Relaxed crystal structures

Ca3Nb2O8 (R-3m), relaxed in r2SCAN:
{"group": "R-3m", "cell": {"a": 6.759, "c": 14.827}, "sites": [["Ca", "9d", 0.5, 0, 0.5], ["Nb", "6c", 0, 0, 0.3787], ["O", "6c", 0, 0, 0.2498], ["O", "18h", 0.1491, 0.8509, 0.5812]]}

Mg3Ta2O8 (R-3m), relaxed in r2SCAN:
{"group": "R-3m", "cell": {"a": 6.087, "c": 14.534}, "sites": [["Mg", "9d", 0.5, 0, 0.5], ["Ta", "6c", 0, 0, 0.377], ["O", "6c", 0, 0, 0.2446], ["O", "18h", 0.1627, 0.8373, 0.5775]]}

Mg3Nb2O8 (R-3m), relaxed in r2SCAN:
{"group": "R-3m", "cell": {"a": 6.088, "c": 14.516}, "sites": [["Mg", "9d", 0.5, 0, 0.5], ["Nb", "6c", 0, 0, 0.3769], ["O", "6c", 0, 0, 0.2438], ["O", "18h", 0.1624, 0.8376, 0.5778]]}

Mg3(PO4)2 (R-3m), relaxed in r2SCAN:
{"group": "R-3m", "cell": {"a": 5.847, "c": 12.856}, "sites": [["Mg", "9d", 0.5, 0, 0.5], ["P", "6c", 0, 0, 0.378], ["O", "6c", 0, 0, 0.2533], ["O", "18h", 0.1453, 0.8547, 0.587]]}

Mg3(AsO4)2 (R-3m), relaxed in r2SCAN:
{"group": "R-3m", "cell": {"a": 5.979, "c": 13.389}, "sites": [["Mg", "9d", 0.5, 0, 0.5], ["As", "6c", 0, 0, 0.3796], ["O", "6c", 0, 0, 0.2493], ["O", "18h", 0.1558, 0.8442, 0.5835]]}
